Relaxed structures from a DFT study of the etch step (*O)2SiF2 + CH3F(g) → (*O)SiF3 + *OCH3 (CH3F breaking the Si-O back bond; once the site has reacted with 1 HF) on amorphous SiO2 with 4.1 OH per nm²

They can include metastable forms, forms that only their symmetry keeps from distorting, and reference structures, such as a clean host or a free molecule. Many lattices were held, and may come from another functional. Learned potentials proposed many of the starting structures, and made any amorphous part.

A slab (1 C, 3 F, 15 H, 59 O and 29 Si atoms), relaxed in r2SCAN+rVV10 with the first 34 atoms held:
107
Lattice="12.0481 0 0 -0.1842 12.0409 0 0 0 25" pbc="T T F"
H 6.495 8.504 6
H 1.397 2.37 6.221
H 5.891 4.253 6.189
H 11.44 11.547 6.235
O 0.269 11.591 6.618
O 0.771 2.226 6.933
O 8.161 3.645 7.092
H 10.633 4.226 7.212
Si 6.606 3.958 7.436
Si 6.571 8.685 7.449
Si 0.771 0.764 7.654
O 7.192 10.182 7.744
H 2.94 4.14 7.884
Si 9.444 3.98 8.027
O 5.941 2.668 8.148
O 7.549 7.546 8.092
O 5.076 8.57 8.086
O 2.237 0.405 8.21
O 6.488 5.182 8.481
O 9.145 0.083 8.704
O 11.695 0.874 8.784
O 9.067 5.368 8.81
O 3.884 10.753 8.875
O 9.703 2.679 8.951
Si 7.654 6.183 8.968
Si 7.948 10.878 9.001
Si 3.326 0.06 9.347
Si 10.2 1.178 9.301
Si 4.285 9.267 9.312
O 8.806 9.659 9.647
O 2.968 8.441 9.835
O 6.863 11.426 10.101
O 5.329 9.28 10.562
O 2.308 11.819 10.685
Si 2.957 4.263 9.351
O 2.971 5.862 9.493
Si 5.351 2.514 9.644
O 4.479 1.149 9.661
O 4.327 3.704 10.005
O 1.729 3.562 10.183
O 7.357 6.47 10.527
O 6.614 2.634 10.634
Si 2.864 7.019 10.586
O 10.266 1.036 10.906
Si 9.268 9.535 11.198
O 1.45 6.789 11.345
O 10.812 9.921 11.395
O 4.166 7.031 11.569
Si 1.297 3.239 11.726
Si 7.153 11.568 11.708
O 11.737 3.05 11.793
O 9.011 8.057 11.77
O 9.057 3.155 11.887
Si 4.993 8.398 11.915
Si 10.375 2.201 12.035
Si 7.523 2.577 11.977
Si 7.701 7.12 11.957
O 8.366 10.559 12.076
Si 2.064 0.266 12.158
O 7.77 0.989 12.177
O 2.058 1.894 12.263
O 0.369 11.788 12.335
O 6.439 7.998 12.502
O 1.708 4.519 12.662
Si 11.632 10.427 12.689
Si 1.218 6.069 12.784
O 5.963 11.192 12.751
O 4.028 9.231 12.902
O 8.046 6.035 13.081
O 0.579 9.222 13.084
O 6.698 3.264 13.159
O 11.73 6.11 13.327
O 2.809 11.596 13.282
O 10.405 1.504 13.49
O 2.024 7.046 13.822
H 7.183 3.683 13.897
O 10.636 10.874 13.899
Si 3.434 10.271 13.992
H 4.675 2.486 14.279
Si 1.269 8.416 14.321
H 7.972 9.845 14.276
Si 6.123 11.061 14.377
Si 10.702 0.323 14.554
Si 8.252 6.126 14.692
O 7.143 9.846 14.776
Si 11.308 6.513 14.861
O 2.355 9.462 14.912
O 4.651 10.743 14.95
O 6.855 0.392 15.05
O 9.726 6.769 14.959
H 3.555 3.595 15.13
O 8.156 4.569 15.151
O 0.05 0.6 15.329
C 4.343 2.85 15.252
O 0.063 7.891 15.281
H 7.057 7.942 15.322
O 7.139 6.987 15.466
O 9.461 0.259 15.589
H 0.24 1.5 15.606
O 11.785 5.27 15.795
H 4.004 2.026 15.884
F 5.433 3.462 15.88
H 7.726 4.315 15.973
Si 8.016 0.657 16.132
F 7.994 2.177 16.54
H 11.75 5.386 16.747
F 7.543 11.882 17.443

A slab (1 C, 3 F, 15 H, 59 O and 29 Si atoms), relaxed in r2SCAN+rVV10 with the first 34 atoms held:
107
Lattice="12.0481 0 0 -0.1842 12.0409 0 0 0 25" pbc="T T F"
H 6.495 8.504 6
H 1.397 2.37 6.221
H 5.891 4.253 6.189
H 11.44 11.547 6.235
O 0.269 11.591 6.618
O 0.771 2.226 6.933
O 8.161 3.645 7.092
H 10.633 4.226 7.212
Si 6.606 3.958 7.436
Si 6.571 8.685 7.449
Si 0.771 0.764 7.654
O 7.192 10.182 7.744
H 2.94 4.14 7.884
Si 9.444 3.98 8.027
O 5.941 2.668 8.148
O 7.549 7.546 8.092
O 5.076 8.57 8.086
O 2.237 0.405 8.21
O 6.488 5.182 8.481
O 9.145 0.083 8.704
O 11.695 0.874 8.784
O 9.067 5.368 8.81
O 3.884 10.753 8.875
O 9.703 2.679 8.951
Si 7.654 6.183 8.968
Si 7.948 10.878 9.001
Si 3.326 0.06 9.347
Si 10.2 1.178 9.301
Si 4.285 9.267 9.312
O 8.806 9.659 9.647
O 2.968 8.441 9.835
O 6.863 11.426 10.101
O 5.329 9.28 10.562
O 2.308 11.819 10.685
Si 2.957 4.262 9.351
O 2.96 5.861 9.488
Si 5.353 2.515 9.645
O 4.477 1.151 9.662
O 4.329 3.707 10.004
O 1.732 3.56 10.187
O 7.358 6.477 10.528
O 6.616 2.639 10.635
Si 2.869 7.017 10.582
O 10.269 1.029 10.905
Si 9.27 9.541 11.197
O 1.455 6.791 11.349
O 10.823 9.911 11.384
O 4.177 7.02 11.555
Si 1.298 3.231 11.727
Si 7.149 11.561 11.714
O 11.738 3.045 11.792
O 9.009 8.064 11.77
O 9.063 3.14 11.903
Si 4.992 8.394 11.908
Si 10.382 2.189 12.037
Si 7.521 2.575 11.981
Si 7.696 7.134 11.957
O 8.391 10.587 12.063
Si 2.078 0.261 12.162
O 7.75 0.989 12.186
O 2.058 1.887 12.263
O 0.39 11.763 12.357
O 6.435 8.01 12.507
O 1.701 4.513 12.667
Si 11.645 10.399 12.678
Si 1.223 6.067 12.782
O 5.966 11.17 12.76
O 3.991 9.213 12.872
O 8.034 6.049 13.086
O 0.581 9.185 13.076
O 6.705 3.298 13.151
O 2.834 11.599 13.286
O 11.747 6.12 13.353
O 10.44 1.477 13.486
O 2.047 7.026 13.827
H 7.207 3.693 13.887
O 10.657 10.846 13.9
Si 3.448 10.256 13.978
Si 1.288 8.398 14.316
Si 6.116 11.156 14.406
Si 10.742 0.306 14.54
H 4.948 1.68 14.477
Si 8.259 6.198 14.688
H 8.155 10.275 14.674
Si 11.302 6.526 14.887
O 2.351 9.468 14.904
O 7.234 10.069 14.875
O 4.667 10.672 14.945
O 6.633 0.568 15.041
O 9.732 6.834 14.952
O 8.125 4.648 15.168
O 0.05 0.738 15.32
O 0.107 7.874 15.303
H 7.139 8.068 15.276
C 5.572 1.488 15.353
O 7.157 7.109 15.426
O 9.487 0.182 15.575
H 6.031 2.425 15.661
O 11.562 5.308 15.925
H 8.372 4.351 16.047
H 0.397 4.944 16.019
H 0.318 0.228 16.088
H 4.962 1.087 16.166
F 8.345 2.247 16.767
Si 8.924 0.791 16.934
F 7.658 11.916 17.59
F 10.107 0.917 17.967

A slab (1 C, 3 F, 15 H, 59 O and 29 Si atoms), relaxed in r2SCAN+rVV10 with the first 34 atoms held:
107
Lattice="12.0481 0 0 -0.1842 12.0409 0 0 0 25" pbc="T T F"
H 6.495 8.504 6
H 1.397 2.37 6.221
H 5.891 4.253 6.189
H 11.44 11.547 6.235
O 0.269 11.591 6.618
O 0.771 2.226 6.933
O 8.161 3.645 7.092
H 10.633 4.226 7.212
Si 6.606 3.958 7.436
Si 6.571 8.685 7.449
Si 0.771 0.764 7.654
O 7.192 10.182 7.744
H 2.94 4.14 7.884
Si 9.444 3.98 8.027
O 5.941 2.668 8.148
O 7.549 7.546 8.092
O 5.076 8.57 8.086
O 2.237 0.405 8.21
O 6.488 5.182 8.481
O 9.145 0.083 8.704
O 11.695 0.874 8.784
O 9.067 5.368 8.81
O 3.884 10.753 8.875
O 9.703 2.679 8.951
Si 7.654 6.183 8.968
Si 7.948 10.878 9.001
Si 3.326 0.06 9.347
Si 10.2 1.178 9.301
Si 4.285 9.267 9.312
O 8.806 9.659 9.647
O 2.968 8.441 9.835
O 6.863 11.426 10.101
O 5.329 9.28 10.562
O 2.308 11.819 10.685
Si 2.957 4.266 9.349
O 2.973 5.866 9.489
Si 5.349 2.514 9.646
O 4.479 1.149 9.657
O 4.329 3.708 10.001
O 1.73 3.569 10.18
O 7.352 6.469 10.526
O 6.604 2.63 10.649
Si 2.863 7.019 10.585
O 10.267 1.035 10.906
Si 9.266 9.53 11.198
O 1.447 6.794 11.341
O 10.805 9.926 11.403
O 4.167 7.031 11.566
Si 1.295 3.245 11.722
Si 7.148 11.564 11.707
O 11.731 3.066 11.773
O 9.01 8.05 11.768
O 9.052 3.153 11.881
Si 4.99 8.398 11.914
Si 10.379 2.209 12.027
Si 7.522 2.568 11.985
Si 7.696 7.119 11.952
O 8.348 10.539 12.08
Si 2.063 0.271 12.158
O 7.781 0.98 12.179
O 2.048 1.896 12.249
O 0.371 11.786 12.344
O 6.439 8 12.502
O 1.696 4.527 12.659
Si 11.618 10.437 12.701
O 5.955 11.198 12.75
Si 1.216 6.078 12.783
O 4.028 9.233 12.902
O 8.034 6.032 13.078
O 0.55 9.225 13.117
O 6.717 3.244 13.192
O 11.731 6.128 13.336
O 2.809 11.595 13.279
O 10.426 1.529 13.488
O 2.03 7.059 13.811
H 7.23 3.671 13.9
O 10.61 10.901 13.895
Si 3.435 10.275 13.99
H 7.911 9.808 14.139
Si 1.275 8.418 14.334
Si 6.118 11.06 14.373
Si 10.708 0.356 14.56
Si 8.285 6.162 14.677
O 7.159 9.851 14.749
Si 11.308 6.534 14.875
O 9.732 6.866 14.909
O 2.357 9.471 14.916
O 4.652 10.736 14.953
O 6.846 0.383 15.059
O 8.278 4.6 15.141
O 0.022 0.768 15.326
O 0.097 7.875 15.315
H 7.047 7.936 15.319
O 7.154 6.984 15.47
O 9.459 0.293 15.591
H 11.428 4.471 15.76
O 11.716 5.372 15.925
H 8.081 4.34 16.045
H 0.261 0.183 16.055
Si 8.01 0.679 16.122
H 9.925 9.4 16.137
F 7.948 2.211 16.496
F 11.444 10.493 16.921
C 10.33 9.657 17.116
F 7.564 11.932 17.46
H 10.674 8.762 17.633
H 9.597 10.203 17.71

A slab (1 C, 3 F, 15 H, 59 O and 29 Si atoms), relaxed in r2SCAN+rVV10 with the first 34 atoms held:
107
Lattice="12.0481 0 0 -0.1842 12.0409 0 0 0 25" pbc="T T F"
H 6.495 8.504 6
H 1.397 2.37 6.221
H 5.891 4.253 6.189
H 11.44 11.547 6.235
O 0.269 11.591 6.618
O 0.771 2.226 6.933
O 8.161 3.645 7.092
H 10.633 4.226 7.212
Si 6.606 3.958 7.436
Si 6.571 8.685 7.449
Si 0.771 0.764 7.654
O 7.192 10.182 7.744
H 2.94 4.14 7.884
Si 9.444 3.98 8.027
O 5.941 2.668 8.148
O 7.549 7.546 8.092
O 5.076 8.57 8.086
O 2.237 0.405 8.21
O 6.488 5.182 8.481
O 9.145 0.083 8.704
O 11.695 0.874 8.784
O 9.067 5.368 8.81
O 3.884 10.753 8.875
O 9.703 2.679 8.951
Si 7.654 6.183 8.968
Si 7.948 10.878 9.001
Si 3.326 0.06 9.347
Si 10.2 1.178 9.301
Si 4.285 9.267 9.312
O 8.806 9.659 9.647
O 2.968 8.441 9.835
O 6.863 11.426 10.101
O 5.329 9.28 10.562
O 2.308 11.819 10.685
Si 2.957 4.265 9.35
O 2.988 5.865 9.493
Si 5.351 2.512 9.645
O 4.481 1.146 9.655
O 4.324 3.7 10.003
O 1.721 3.582 10.179
O 7.343 6.468 10.53
O 6.608 2.636 10.642
Si 2.87 7.019 10.585
O 10.26 1.04 10.905
Si 9.272 9.53 11.196
O 1.452 6.794 11.338
O 10.82 9.89 11.396
O 4.168 7.042 11.576
Si 1.28 3.248 11.717
Si 7.159 11.555 11.713
O 11.718 3.074 11.771
O 9.008 8.046 11.762
O 9.04 3.146 11.899
Si 4.983 8.413 11.917
Si 10.37 2.206 12.035
Si 7.507 2.564 11.991
Si 7.706 7.111 11.954
Si 2.039 0.274 12.146
O 8.381 10.561 12.06
O 7.754 0.979 12.19
O 2.031 1.899 12.241
O 0.349 11.783 12.299
O 6.445 8.015 12.513
O 1.695 4.525 12.661
Si 11.628 10.423 12.687
Si 1.22 6.078 12.776
O 5.975 11.152 12.755
O 4.044 9.244 12.929
O 8.023 6.041 13.098
O 0.582 9.223 13.096
O 6.684 3.243 13.183
O 11.741 6.123 13.341
O 2.767 11.593 13.272
O 10.432 1.509 13.486
O 2.037 7.049 13.815
H 7.198 3.628 13.916
H 6.976 9.024 13.945
O 10.651 10.888 13.9
Si 3.42 10.3 13.997
Si 1.281 8.417 14.326
Si 6.123 10.97 14.379
Si 10.784 0.349 14.551
Si 8.308 6.081 14.697
O 7.011 9.641 14.7
Si 11.314 6.511 14.882
O 2.361 9.466 14.921
O 4.614 10.829 14.944
O 9.738 6.81 14.957
O 7.001 0.191 15.102
O 8.295 4.498 15.062
O 0.145 0.757 15.235
O 0.101 7.866 15.3
O 7.172 6.846 15.546
H 7.172 7.811 15.616
O 9.608 0.304 15.665
H 0.393 4.854 15.934
O 11.589 5.295 15.915
H 0.406 0.181 15.964
H 8.344 4.174 15.966
Si 8.128 0.582 16.166
H 9.968 9.507 16.172
F 7.954 2.111 16.521
F 11.609 10.476 16.871
C 10.465 9.698 17.124
F 7.715 11.828 17.507
H 10.795 8.763 17.578
H 9.817 10.258 17.798

A slab (1 C, 3 F, 15 H, 59 O and 29 Si atoms), relaxed in r2SCAN+rVV10 with the first 34 atoms held:
107
Lattice="12.0481 0 0 -0.1842 12.0409 0 0 0 25" pbc="T T F"
H 6.495 8.504 6
H 1.397 2.37 6.221
H 5.891 4.253 6.189
H 11.44 11.547 6.235
O 0.269 11.591 6.618
O 0.771 2.226 6.933
O 8.161 3.645 7.092
H 10.633 4.226 7.212
Si 6.606 3.958 7.436
Si 6.571 8.685 7.449
Si 0.771 0.764 7.654
O 7.192 10.182 7.744
H 2.94 4.14 7.884
Si 9.444 3.98 8.027
O 5.941 2.668 8.148
O 7.549 7.546 8.092
O 5.076 8.57 8.086
O 2.237 0.405 8.21
O 6.488 5.182 8.481
O 9.145 0.083 8.704
O 11.695 0.874 8.784
O 9.067 5.368 8.81
O 3.884 10.753 8.875
O 9.703 2.679 8.951
Si 7.654 6.183 8.968
Si 7.948 10.878 9.001
Si 3.326 0.06 9.347
Si 10.2 1.178 9.301
Si 4.285 9.267 9.312
O 8.806 9.659 9.647
O 2.968 8.441 9.835
O 6.863 11.426 10.101
O 5.329 9.28 10.562
O 2.308 11.819 10.685
Si 2.955 4.264 9.352
O 2.967 5.863 9.494
Si 5.35 2.515 9.643
O 4.478 1.149 9.659
O 4.326 3.705 10.004
O 1.728 3.564 10.186
O 7.362 6.474 10.527
O 6.617 2.636 10.627
Si 2.864 7.019 10.588
O 10.264 1.033 10.905
Si 9.271 9.539 11.198
O 1.449 6.789 11.348
O 10.815 9.925 11.396
O 4.166 7.031 11.568
Si 1.295 3.239 11.727
Si 7.154 11.569 11.708
O 11.735 3.045 11.791
O 9.012 8.063 11.774
O 9.054 3.153 11.883
Si 4.995 8.398 11.915
Si 10.371 2.199 12.035
Si 7.518 2.581 11.975
Si 7.704 7.122 11.957
O 8.375 10.569 12.074
Si 2.067 0.268 12.158
O 7.76 0.992 12.178
O 2.062 1.897 12.265
O 0.37 11.795 12.334
O 6.44 7.995 12.502
O 1.697 4.52 12.667
Si 11.634 10.434 12.689
Si 1.209 6.072 12.787
O 5.969 11.178 12.751
O 4.029 9.231 12.903
O 6.686 3.278 13.145
O 8.053 6.034 13.077
O 0.586 9.23 13.081
O 11.721 6.12 13.33
O 2.812 11.596 13.281
O 10.398 1.503 13.49
O 2.017 7.048 13.826
H 7.164 3.668 13.902
O 10.644 10.88 13.904
Si 3.441 10.274 13.993
H 4.621 1.911 14.098
Si 1.271 8.425 14.32
H 7.984 9.828 14.3
H 3.882 3.511 14.386
Si 6.136 11.045 14.376
Si 10.714 0.331 14.558
Si 8.256 6.117 14.687
O 7.143 9.819 14.778
C 4.224 2.587 14.856
Si 11.312 6.525 14.869
O 2.361 9.464 14.914
O 4.66 10.743 14.949
O 6.893 0.371 15.03
O 9.728 6.758 14.967
O 8.152 4.554 15.122
O 0.076 0.614 15.306
O 0.061 7.909 15.282
H 7.062 7.931 15.326
H 3.412 2.108 15.41
O 7.139 6.974 15.461
O 9.49 0.276 15.612
H 0.247 1.503 15.628
F 5.245 2.895 15.754
O 11.805 5.304 15.822
H 7.871 4.28 16
Si 8.029 0.658 16.132
F 7.993 2.181 16.53
H 0.008 5.522 16.723
F 7.547 11.886 17.442

A slab (1 C, 3 F, 15 H, 59 O and 29 Si atoms), relaxed in r2SCAN+rVV10 with the first 34 atoms held:
107
Lattice="12.0481 0 0 -0.1842 12.0409 0 0 0 25" pbc="T T F"
H 6.495 8.504 6
H 1.397 2.37 6.221
H 5.891 4.253 6.189
H 11.44 11.547 6.235
O 0.269 11.591 6.618
O 0.771 2.226 6.933
O 8.161 3.645 7.092
H 10.633 4.226 7.212
Si 6.606 3.958 7.436
Si 6.571 8.685 7.449
Si 0.771 0.764 7.654
O 7.192 10.182 7.744
H 2.94 4.14 7.884
Si 9.444 3.98 8.027
O 5.941 2.668 8.148
O 7.549 7.546 8.092
O 5.076 8.57 8.086
O 2.237 0.405 8.21
O 6.488 5.182 8.481
O 9.145 0.083 8.704
O 11.695 0.874 8.784
O 9.067 5.368 8.81
O 3.884 10.753 8.875
O 9.703 2.679 8.951
Si 7.654 6.183 8.968
Si 7.948 10.878 9.001
Si 3.326 0.06 9.347
Si 10.2 1.178 9.301
Si 4.285 9.267 9.312
O 8.806 9.659 9.647
O 2.968 8.441 9.835
O 6.863 11.426 10.101
O 5.329 9.28 10.562
O 2.308 11.819 10.685
Si 2.957 4.264 9.353
O 2.969 5.863 9.494
Si 5.352 2.514 9.644
O 4.479 1.149 9.66
O 4.329 3.705 10.004
O 1.732 3.563 10.189
O 7.361 6.475 10.526
O 6.621 2.633 10.625
Si 2.865 7.019 10.588
O 10.266 1.031 10.905
Si 9.272 9.539 11.197
O 1.452 6.785 11.351
O 10.817 9.924 11.391
O 4.168 7.032 11.568
Si 1.299 3.236 11.73
Si 7.155 11.569 11.708
O 11.74 3.04 11.795
O 9.013 8.063 11.773
O 9.061 3.151 11.883
Si 4.995 8.4 11.915
Si 10.376 2.194 12.037
Si 7.524 2.58 11.971
Si 7.703 7.125 11.955
O 8.375 10.569 12.074
Si 2.068 0.267 12.159
O 7.763 0.992 12.179
O 2.065 1.894 12.267
O 0.372 11.791 12.337
O 6.441 8 12.502
O 1.702 4.517 12.67
Si 11.637 10.428 12.685
Si 1.215 6.068 12.79
O 5.968 11.182 12.752
O 4.029 9.232 12.903
O 6.693 3.282 13.139
O 8.048 6.039 13.077
O 0.588 9.224 13.077
O 11.727 6.111 13.335
O 2.814 11.596 13.282
O 10.4 1.495 13.491
O 2.02 7.045 13.828
H 7.168 3.678 13.896
O 10.643 10.869 13.899
Si 3.438 10.272 13.994
H 4.694 2.161 14.134
Si 1.27 8.42 14.32
H 7.987 9.85 14.307
Si 6.13 11.057 14.378
Si 10.705 0.316 14.556
Si 8.25 6.128 14.687
H 3.699 3.507 14.761
O 7.146 9.84 14.785
Si 11.303 6.523 14.866
O 2.358 9.463 14.913
O 6.868 0.39 15.037
C 4.304 2.638 15.032
O 9.721 6.774 14.962
O 4.656 10.743 14.951
O 8.148 4.566 15.129
O 0.055 0.597 15.325
O 0.057 7.905 15.277
H 7.058 7.942 15.328
O 7.133 6.985 15.464
O 9.467 0.248 15.595
H 0.228 1.487 15.64
H 3.723 1.93 15.628
F 5.384 3.075 15.803
O 11.779 5.29 15.813
H 7.809 4.294 15.986
Si 8.021 0.668 16.124
F 8.025 2.194 16.508
H 11.784 5.436 16.762
F 7.53 11.919 17.447

A slab (1 C, 3 F, 15 H, 59 O and 29 Si atoms), relaxed in r2SCAN+rVV10 with the first 34 atoms held:
107
Lattice="12.0481 0 0 -0.1842 12.0409 0 0 0 25" pbc="T T F"
H 6.495 8.504 6
H 1.397 2.37 6.221
H 5.891 4.253 6.189
H 11.44 11.547 6.235
O 0.269 11.591 6.618
O 0.771 2.226 6.933
O 8.161 3.645 7.092
H 10.633 4.226 7.212
Si 6.606 3.958 7.436
Si 6.571 8.685 7.449
Si 0.771 0.764 7.654
O 7.192 10.182 7.744
H 2.94 4.14 7.884
Si 9.444 3.98 8.027
O 5.941 2.668 8.148
O 7.549 7.546 8.092
O 5.076 8.57 8.086
O 2.237 0.405 8.21
O 6.488 5.182 8.481
O 9.145 0.083 8.704
O 11.695 0.874 8.784
O 9.067 5.368 8.81
O 3.884 10.753 8.875
O 9.703 2.679 8.951
Si 7.654 6.183 8.968
Si 7.948 10.878 9.001
Si 3.326 0.06 9.347
Si 10.2 1.178 9.301
Si 4.285 9.267 9.312
O 8.806 9.659 9.647
O 2.968 8.441 9.835
O 6.863 11.426 10.101
O 5.329 9.28 10.562
O 2.308 11.819 10.685
Si 2.972 4.268 9.35
O 2.981 5.866 9.489
Si 5.354 2.511 9.641
O 4.477 1.152 9.66
O 4.345 3.712 10.006
O 1.751 3.558 10.179
O 7.344 6.441 10.542
O 6.633 2.621 10.616
Si 2.865 7.018 10.587
O 10.269 1.022 10.904
Si 9.253 9.524 11.207
O 1.453 6.78 11.345
O 10.807 9.868 11.418
O 4.169 7.033 11.566
Si 1.304 3.242 11.717
Si 7.145 11.56 11.715
O 9.078 3.147 11.831
O 11.74 3.069 11.751
O 8.974 8.04 11.767
Si 7.552 2.57 11.948
Si 4.968 8.417 11.915
Si 10.399 2.203 12.013
Si 7.653 7.131 11.964
O 8.374 10.578 12.058
Si 2.05 0.257 12.155
O 7.735 0.994 12.222
O 2.021 1.882 12.262
O 0.366 11.746 12.324
O 6.415 8.039 12.504
O 1.708 4.515 12.661
Si 11.63 10.388 12.703
O 5.933 11.197 12.736
Si 1.235 6.07 12.794
O 3.978 9.247 12.873
O 0.573 9.188 13.124
O 6.827 3.344 13.168
O 7.907 6.062 13.163
H 7.11 4.269 13.26
O 2.792 11.607 13.293
O 11.763 6.131 13.361
O 10.449 1.527 13.477
O 2.075 7.04 13.809
O 10.649 10.872 13.906
Si 3.419 10.274 13.989
F 4.296 2.592 14.3
Si 1.308 8.389 14.344
Si 6.017 11.352 14.372
Si 10.728 0.326 14.533
Si 8.259 6.484 14.727
O 9.733 7.144 14.725
O 6.263 0.891 14.78
Si 11.245 6.602 14.853
O 2.37 9.457 14.928
O 4.633 10.744 14.936
O 7.249 10.537 15.01
H 7.225 8.444 15.207
H 8.066 11.049 15.215
H 0.421 1.536 15.289
Si 5.318 2.042 15.349
O 0.161 7.832 15.345
O 0.031 0.663 15.364
O 7.172 7.487 15.35
O 9.437 0.208 15.529
O 8.359 5.104 15.58
H 8.717 2.158 15.692
H 7.568 4.591 15.784
F 6.184 3.232 15.925
O 11.321 5.367 15.895
H 10.463 4.981 16.114
C 9.044 1.331 16.33
F 4.482 1.513 16.568
H 8.216 1.014 16.964
H 9.876 1.652 16.963

A slab (1 C, 3 F, 15 H, 59 O and 29 Si atoms), relaxed in r2SCAN+rVV10 with the first 34 atoms held:
107
Lattice="12.0481 0 0 -0.1842 12.0409 0 0 0 25" pbc="T T F"
H 6.495 8.504 6
H 1.397 2.37 6.221
H 5.891 4.253 6.189
H 11.44 11.547 6.235
O 0.269 11.591 6.618
O 0.771 2.226 6.933
O 8.161 3.645 7.092
H 10.633 4.226 7.212
Si 6.606 3.958 7.436
Si 6.571 8.685 7.449
Si 0.771 0.764 7.654
O 7.192 10.182 7.744
H 2.94 4.14 7.884
Si 9.444 3.98 8.027
O 5.941 2.668 8.148
O 7.549 7.546 8.092
O 5.076 8.57 8.086
O 2.237 0.405 8.21
O 6.488 5.182 8.481
O 9.145 0.083 8.704
O 11.695 0.874 8.784
O 9.067 5.368 8.81
O 3.884 10.753 8.875
O 9.703 2.679 8.951
Si 7.654 6.183 8.968
Si 7.948 10.878 9.001
Si 3.326 0.06 9.347
Si 10.2 1.178 9.301
Si 4.285 9.267 9.312
O 8.806 9.659 9.647
O 2.968 8.441 9.835
O 6.863 11.426 10.101
O 5.329 9.28 10.562
O 2.308 11.819 10.685
Si 2.953 4.266 9.347
O 2.963 5.865 9.479
Si 5.348 2.518 9.647
O 4.479 1.151 9.66
O 4.325 3.71 10.001
O 1.725 3.564 10.176
O 7.357 6.471 10.533
Si 2.868 7.015 10.58
O 6.597 2.648 10.662
O 10.262 1.028 10.905
Si 9.268 9.543 11.199
O 1.458 6.783 11.347
O 10.82 9.908 11.384
O 4.181 7.016 11.548
Si 1.293 3.236 11.717
Si 7.145 11.552 11.714
O 11.729 3.059 11.777
O 9.005 8.064 11.765
O 9.059 3.141 11.888
Si 4.982 8.397 11.906
Si 10.383 2.194 12.029
Si 7.525 2.57 11.989
Si 7.689 7.144 11.956
O 8.389 10.589 12.058
Si 2.064 0.264 12.156
O 7.728 0.984 12.207
O 2.033 1.884 12.242
O 0.378 11.761 12.339
O 6.429 8.023 12.508
O 1.703 4.51 12.658
Si 11.644 10.396 12.678
O 5.942 11.161 12.738
Si 1.225 6.06 12.783
O 3.965 9.211 12.858
O 8.018 6.076 13.111
O 0.583 9.183 13.07
O 6.775 3.282 13.222
O 11.741 6.113 13.338
O 2.811 11.598 13.287
O 10.428 1.497 13.485
H 7.304 3.837 13.822
O 2.043 7.029 13.82
O 10.676 10.847 13.909
F 4.234 2.429 14.044
Si 3.415 10.245 13.969
Si 1.278 8.39 14.314
Si 6.016 11.295 14.376
Si 10.728 0.305 14.532
Si 8.239 6.294 14.711
O 6.209 0.828 14.808
Si 11.331 6.512 14.885
O 9.755 6.794 14.946
O 2.333 9.464 14.908
O 4.636 10.664 14.93
O 7.252 10.494 15.022
Si 5.123 1.924 15.226
H 8.071 11.005 15.211
O 0.02 0.791 15.312
O 8.028 4.793 15.323
O 0.095 7.875 15.3
H 7.256 8.26 15.276
O 7.197 7.303 15.407
O 9.45 0.159 15.544
H 8.699 2.103 15.685
H 11.485 4.466 15.803
H 0.448 0.19 15.928
F 5.839 3.137 15.936
O 11.801 5.365 15.926
H 7.315 4.655 15.955
F 4.138 1.334 16.302
C 9.009 1.276 16.33
H 8.157 0.947 16.924
H 9.81 1.606 16.998

A slab (1 C, 3 F, 15 H, 59 O and 29 Si atoms), relaxed in r2SCAN+rVV10 with the first 34 atoms held:
107
Lattice="12.0481 0 0 -0.1842 12.0409 0 0 0 25" pbc="T T F"
H 6.495 8.504 6
H 1.397 2.37 6.221
H 5.891 4.253 6.189
H 11.44 11.547 6.235
O 0.269 11.591 6.618
O 0.771 2.226 6.933
O 8.161 3.645 7.092
H 10.633 4.226 7.212
Si 6.606 3.958 7.436
Si 6.571 8.685 7.449
Si 0.771 0.764 7.654
O 7.192 10.182 7.744
H 2.94 4.14 7.884
Si 9.444 3.98 8.027
O 5.941 2.668 8.148
O 7.549 7.546 8.092
O 5.076 8.57 8.086
O 2.237 0.405 8.21
O 6.488 5.182 8.481
O 9.145 0.083 8.704
O 11.695 0.874 8.784
O 9.067 5.368 8.81
O 3.884 10.753 8.875
O 9.703 2.679 8.951
Si 7.654 6.183 8.968
Si 7.948 10.878 9.001
Si 3.326 0.06 9.347
Si 10.2 1.178 9.301
Si 4.285 9.267 9.312
O 8.806 9.659 9.647
O 2.968 8.441 9.835
O 6.863 11.426 10.101
O 5.329 9.28 10.562
O 2.308 11.819 10.685
Si 2.958 4.264 9.346
O 2.961 5.863 9.48
Si 5.35 2.517 9.647
O 4.477 1.152 9.661
O 4.331 3.713 10.001
O 1.734 3.55 10.171
O 7.358 6.468 10.533
Si 2.868 7.014 10.58
O 6.598 2.643 10.663
O 10.261 1.03 10.905
Si 9.268 9.542 11.199
O 1.457 6.781 11.344
O 10.819 9.906 11.389
O 4.181 7.015 11.547
Si 1.292 3.231 11.71
Si 7.144 11.55 11.715
O 11.727 3.066 11.76
O 9.007 8.061 11.763
O 9.056 3.142 11.888
Si 4.982 8.397 11.906
Si 10.384 2.2 12.026
Si 7.524 2.567 11.991
Si 7.69 7.143 11.957
O 8.383 10.582 12.058
Si 2.062 0.252 12.158
O 7.732 0.981 12.209
O 2.016 1.876 12.257
O 0.378 11.752 12.35
O 6.429 8.021 12.507
O 1.708 4.504 12.65
Si 11.63 10.394 12.693
O 5.94 11.161 12.739
Si 1.226 6.053 12.777
O 3.965 9.21 12.858
O 8.021 6.079 13.115
O 0.558 9.174 13.094
O 6.769 3.277 13.222
O 11.739 6.094 13.327
O 2.81 11.591 13.289
O 10.453 1.51 13.482
H 7.295 3.831 13.826
O 2.035 7.02 13.821
O 10.646 10.857 13.902
Si 3.41 10.237 13.975
F 4.22 2.405 14.063
Si 1.269 8.38 14.326
Si 6.014 11.285 14.377
Si 10.712 0.308 14.539
Si 8.232 6.298 14.715
O 6.214 0.819 14.815
Si 11.323 6.483 14.863
O 2.337 9.441 14.91
O 4.634 10.659 14.932
O 9.754 6.787 14.963
O 7.249 10.481 15.02
Si 5.13 1.912 15.237
H 8.064 11.002 15.21
H 0.438 1.485 15.256
O 7.996 4.807 15.335
O 0.092 7.841 15.31
H 7.268 8.283 15.264
O 12.034 0.652 15.413
O 7.204 7.327 15.404
O 9.41 0.175 15.518
H 8.725 2.135 15.744
O 11.755 5.211 15.777
F 5.84 3.139 15.929
H 7.267 4.673 15.948
F 4.156 1.336 16.329
C 9.013 1.272 16.352
H 11.681 5.297 16.731
H 8.156 0.945 16.941
H 9.832 1.546 17.022
